Relaxed surfaces of GeTe2 (P-3m1)

Miller indices refer to the conventional cell with roughly a = 3.9 Å, c = 6.7 Å. A slab's termination, or an adsorbate's site, needn't be the most stable one. Unless it was free, the lattice is the bulk crystal's, which may come from another functional.

A (11-21) slab with H added as an adsorbate (Ge5HTe10), relaxed in RPBE with the first 9 atoms held:
16
Lattice="6.6578 0 0 3.3289 6.9178 0 0 0 22.6339" pbc="T T F"
Te 5.177 6.89 4.92
Te 7.252 5.078 5.108
Ge 3.12 5.825 6.377
Te 4.231 3.683 7.468
Ge 6.661 5.216 8.223
Te 5.527 0.168 8.541
Te 7.745 3.115 9.611
Ge 3.329 4.782 10.067
Te 5.571 6.449 10.523
Te 4.497 2.469 11.534
Ge 6.637 4.408 11.938
Te 8.99 5.771 12.698
Ge 3.696 3.725 13.723
Te 5.948 4.744 14.543
H 1.311 1.969 14.992
Te 2.764 2.343 15.74
